Relaxed crystal structures

Sn2Te5 (C2/m), relaxed in HSEsol:
{"group": "C2/m", "cell": {"a": 14.394, "b": 4.25, "c": 9.494, "beta": 124.96}, "sites": [["Sn", "4i", 0.3767, 0, 0.6376], ["Te", "2a", 0, 0, 0], ["Te", "4i", 0.1163, 0, 0.5714], ["Te", "4i", 0.3919, 0, 0.0879]]}

Sn2Te5 (C2/m), relaxed in HSEsol:
{"group": "C2/m", "cell": {"a": 7.534, "b": 4.338, "c": 13.344, "beta": 100.84}, "sites": [["Te", "2a", 0, 0, 0], ["Sn", "4i", 0.712, 0, 0.1436], ["Te", "4i", 0.4211, 0, 0.2776], ["Te", "4i", 0.1394, 0, 0.4351]]}

ZnSnAs2 (I-42d), relaxed in r2SCAN:
{"group": "I-42d", "cell": {"a": 5.865, "c": 11.763}, "sites": [["Zn", "4a", 0, 0, 0], ["Sn", "4b", 0, 0, 0.5], ["As", "8d", 0.2268, 0.25, 0.125]]}
